Relaxed structures from a DFT study of an adlayer of cymene on Ru(0001)

They can include metastable forms and reference structures, such as a clean host or a free molecule. Learned potentials proposed many of the starting structures, and made any amorphous part.

A slab (C40H56Ru100), relaxed in rev-vdW-DF2 with the first 50 atoms held:
196
Lattice="13.5531 0 0 -6.7765 11.7373 0 0 0 25" pbc="T T F"
Ru 0 1.565 6
Ru 2.711 1.565 6
Ru 5.421 1.565 6
Ru 8.132 1.565 6
Ru 10.842 1.565 6
Ru -1.355 3.912 6
Ru 1.355 3.912 6
Ru 4.066 3.912 6
Ru 6.777 3.912 6
Ru 9.487 3.912 6
Ru -2.711 6.26 6
Ru 0 6.26 6
Ru 2.711 6.26 6
Ru 5.421 6.26 6
Ru 8.132 6.26 6
Ru -4.066 8.607 6
Ru -1.355 8.607 6
Ru 1.355 8.607 6
Ru 4.066 8.607 6
Ru 6.776 8.607 6
Ru -5.421 10.955 6
Ru -2.711 10.955 6
Ru 0 10.955 6
Ru 2.711 10.955 6
Ru 5.421 10.955 6
Ru 1.355 0.782 8.138
Ru 4.066 0.782 8.138
Ru 6.777 0.782 8.138
Ru 9.487 0.782 8.138
Ru 12.198 0.782 8.138
Ru 0 3.13 8.138
Ru 2.711 3.13 8.138
Ru 5.421 3.13 8.138
Ru 8.132 3.13 8.138
Ru 10.843 3.13 8.138
Ru -1.355 5.477 8.138
Ru 1.355 5.477 8.138
Ru 4.066 5.477 8.138
Ru 6.777 5.477 8.138
Ru 9.487 5.477 8.138
Ru -2.711 7.825 8.138
Ru 0 7.825 8.138
Ru 2.711 7.825 8.138
Ru 5.421 7.825 8.138
Ru 8.132 7.825 8.138
Ru -4.066 10.172 8.138
Ru -1.355 10.172 8.138
Ru 1.355 10.172 8.138
Ru 4.066 10.172 8.138
Ru 6.777 10.172 8.138
Ru 8.135 1.562 10.248
Ru 10.836 1.55 10.249
Ru 4.06 3.906 10.248
Ru 0.001 1.563 10.255
Ru 2.714 1.557 10.265
Ru 5.411 1.572 10.272
Ru -1.355 3.921 10.265
Ru 1.362 3.91 10.266
Ru 6.758 3.927 10.263
Ru 9.492 3.928 10.26
Ru -2.721 6.255 10.277
Ru 0.004 6.263 10.277
Ru 2.709 6.276 10.298
Ru 5.417 6.252 10.277
Ru 8.143 6.255 10.277
Ru -4.064 8.61 10.261
Ru -1.352 8.615 10.285
Ru 1.375 8.601 10.281
Ru 4.063 8.591 10.262
Ru 6.792 8.61 10.256
Ru -2.707 10.945 10.281
Ru -0.015 10.949 10.289
Ru 5.44 10.95 10.251
Ru -5.427 10.951 10.283
Ru 2.691 10.973 10.267
Ru 1.317 0.754 12.313
Ru 4.051 0.769 12.341
Ru 6.783 0.797 12.308
Ru 12.217 0.775 12.303
Ru -0.013 3.115 12.296
Ru 8.091 3.154 12.32
Ru -1.328 5.449 12.301
Ru 1.336 5.442 12.331
Ru 6.781 5.476 12.318
Ru 5.437 7.796 12.339
Ru 8.157 7.804 12.324
Ru -4.101 10.177 12.323
Ru 1.335 10.215 12.314
Ru 4.007 10.21 12.306
Ru 9.455 0.828 12.404
Ru 2.623 3.071 12.423
Ru 5.409 3.131 12.379
Ru 10.892 3.134 12.358
Ru 4.064 5.465 12.378
Ru -2.691 7.827 12.392
Ru 0.037 7.786 12.408
Ru 6.794 10.17 12.434
Ru 9.485 5.468 12.462
Ru 2.78 7.843 12.469
Ru -1.357 10.238 12.497
C 3.872 2.32 14.218
C 2.469 4.294 14.309
C 4.771 10.663 14.296
H 3.981 1.232 14.441
C 10.689 2.368 14.446
C 8.247 2.461 14.37
C 10.731 3.798 14.445
C 8.287 3.898 14.389
C 5.055 7.857 14.433
C 6.219 8.703 14.403
C -0.23 9.829 14.429
C 3.599 9.826 14.384
C 9.436 1.617 14.538
C 2.548 2.863 14.508
C -2.027 7.598 14.455
C 0.284 8.477 14.483
C -2.527 8.938 14.452
C 6.118 10.141 14.524
C 5.051 3.122 14.569
C 9.536 4.642 14.594
H 1.508 4.769 14.551
C 3.646 5.122 14.553
C -0.596 7.373 14.592
H 4.649 11.711 14.578
H 7.327 1.984 14.699
H -0.179 2.958 14.689
H 7.373 4.414 14.686
H 7.156 8.24 14.725
C 3.697 8.392 14.657
C -1.633 10.067 14.668
H 2.683 10.308 14.73
H 11.589 1.859 14.799
H -1.896 4.244 14.813
H -2.68 6.822 14.824
H 5.258 6.862 14.805
H 1.299 8.339 14.828
H -3.552 9.077 14.791
H 0.457 10.61 14.77
C 4.822 4.459 14.983
H 3.428 6.09 14.977
H -4.763 10.678 14.987
H 1.541 1.094 15.087
H 5.834 2.604 15.115
H -0.501 5.266 15.15
H 6.177 0.722 15.236
H 8.901 7.32 15.19
C 1.663 2.118 15.482
C -0.17 6.249 15.496
H 13.462 0.148 15.574
H 0.919 6.23 15.618
H -2.982 11.44 15.639
H 8.495 0.035 15.735
C 0.3 2.757 15.67
C 6.779 10.799 15.731
C 9.316 0.759 15.796
C 9.571 5.41 15.938
H 7.6 6.332 15.854
C -5.317 10.447 15.913
C -2.018 10.957 15.852
H 10.234 0.218 16.046
C 8.649 6.617 15.998
H -2.95 5.764 16.093
C 3.139 8.081 16.065
H -5.198 9.376 16.138
C 5.801 0.279 16.168
H 0.389 3.706 16.22
C 5.501 4.923 16.244
H 2.717 7.079 16.223
H -0.371 2.106 16.251
H 6.482 4.464 16.404
H 5.579 6.011 16.365
H 2.369 8.808 16.364
H -0.61 6.417 16.5
H 9.092 1.425 16.652
H -0.122 11.579 16.706
H 5.391 1.079 16.802
H 3.33 1.536 16.801
H 3.967 8.191 16.789
H -4.875 11.005 16.75
C 2.363 2.052 16.853
H 4.94 10.679 16.947
H 8.73 7.136 16.968
H -2.973 9.312 16.985
C 6.011 10.44 17.018
H 10.071 3.628 17.103
H 8.332 3.981 17.076
C 9.33 4.442 17.113
H 4.852 4.572 17.072
C -2.187 10.069 17.102
H 2.54 3.072 17.234
H 6.103 9.362 17.23
H -1.24 9.546 17.316
H 1.73 1.526 17.586
H 6.427 10.988 17.879
H -2.436 10.689 17.979
H 9.422 4.976 18.071

A slab (Ru100), relaxed in rev-vdW-DF2 with the first 50 atoms held:
100
Lattice="13.5531 0 0 -6.7765 11.7373 0 0 0 25" pbc="T T F"
Ru 0 1.565 6
Ru 2.711 1.565 6
Ru 5.421 1.565 6
Ru 8.132 1.565 6
Ru 10.842 1.565 6
Ru -1.355 3.912 6
Ru 1.355 3.912 6
Ru 4.066 3.912 6
Ru 6.777 3.912 6
Ru 9.487 3.912 6
Ru -2.711 6.26 6
Ru 0 6.26 6
Ru 2.711 6.26 6
Ru 5.421 6.26 6
Ru 8.132 6.26 6
Ru -4.066 8.607 6
Ru -1.355 8.607 6
Ru 1.355 8.607 6
Ru 4.066 8.607 6
Ru 6.776 8.607 6
Ru -5.421 10.955 6
Ru -2.711 10.955 6
Ru 0 10.955 6
Ru 2.711 10.955 6
Ru 5.421 10.955 6
Ru 1.355 0.782 8.138
Ru 4.066 0.782 8.138
Ru 6.777 0.782 8.138
Ru 9.487 0.782 8.138
Ru 12.198 0.782 8.138
Ru 0 3.13 8.138
Ru 2.711 3.13 8.138
Ru 5.421 3.13 8.138
Ru 8.132 3.13 8.138
Ru 10.843 3.13 8.138
Ru -1.355 5.477 8.138
Ru 1.355 5.477 8.138
Ru 4.066 5.477 8.138
Ru 6.777 5.477 8.138
Ru 9.487 5.477 8.138
Ru -2.711 7.825 8.138
Ru 0 7.825 8.138
Ru 2.711 7.825 8.138
Ru 5.421 7.825 8.138
Ru 8.132 7.825 8.138
Ru -4.066 10.172 8.138
Ru -1.355 10.172 8.138
Ru 1.355 10.172 8.138
Ru 4.066 10.172 8.138
Ru 6.777 10.172 8.138
Ru -0.001 1.566 10.276
Ru 2.709 1.566 10.276
Ru 5.42 1.566 10.276
Ru 8.13 1.566 10.276
Ru 10.841 1.566 10.276
Ru -1.357 3.913 10.276
Ru 1.354 3.913 10.276
Ru 4.064 3.913 10.276
Ru 6.775 3.913 10.275
Ru 9.486 3.913 10.276
Ru -2.712 6.261 10.276
Ru -0.002 6.261 10.276
Ru 2.709 6.261 10.276
Ru 5.42 6.261 10.275
Ru 8.13 6.261 10.275
Ru -4.067 8.608 10.276
Ru -1.357 8.608 10.276
Ru 1.354 8.608 10.276
Ru 4.065 8.608 10.276
Ru 6.775 8.608 10.275
Ru -5.422 10.956 10.276
Ru -2.712 10.956 10.275
Ru -0.002 10.956 10.276
Ru 2.709 10.956 10.276
Ru 5.42 10.956 10.276
Ru 1.354 0.783 12.342
Ru 4.065 0.783 12.341
Ru 6.776 0.784 12.341
Ru 9.486 0.783 12.342
Ru 12.197 0.782 12.341
Ru -0.001 3.131 12.341
Ru 2.71 3.131 12.341
Ru 5.42 3.13 12.341
Ru 8.13 3.131 12.341
Ru 10.84 3.131 12.341
Ru -1.356 5.478 12.341
Ru 1.355 5.478 12.341
Ru 4.064 5.478 12.34
Ru 6.776 5.478 12.34
Ru 9.486 5.478 12.341
Ru -2.712 7.825 12.341
Ru -0.001 7.826 12.341
Ru 2.71 7.825 12.34
Ru 5.42 7.825 12.34
Ru 8.131 7.826 12.341
Ru -4.067 10.173 12.341
Ru -1.356 10.173 12.341
Ru 1.354 10.173 12.342
Ru 4.065 10.172 12.341
Ru 6.775 10.172 12.341
